Relaxed crystal structures

Ba2Ca2Sb2O (I4/mmm), relaxed in r2SCAN+rVV10:
{"group": "I4/mmm", "cell": {"a": 4.881, "c": 17.634}, "sites": [["Ba", "4e", 0, 0, 0.1651], ["Ca", "4c", 0, 0.5, 0], ["Sb", "4e", 0, 0, 0.3732], ["O", "2a", 0, 0, 0]]}

Sr2Ca2P2O (I4/mmm), relaxed in r2SCAN+rVV10:
{"group": "I4/mmm", "cell": {"a": 4.546, "c": 15.744}, "sites": [["Sr", "4e", 0, 0, 0.1716], ["Ca", "4c", 0, 0.5, 0], ["P", "4e", 0, 0, 0.369], ["O", "2a", 0, 0, 0]]}

KMgP (P4/nmm), relaxed in r2SCAN+rVV10:
{"group": "P4/nmm", "origin": 2, "cell": {"a": 4.431, "c": 7.512}, "sites": [["Mg", "2a", 0.75, 0.25, 0], ["K", "2c", 0.25, 0.25, 0.6386], ["P", "2c", 0.25, 0.25, 0.1866]]}
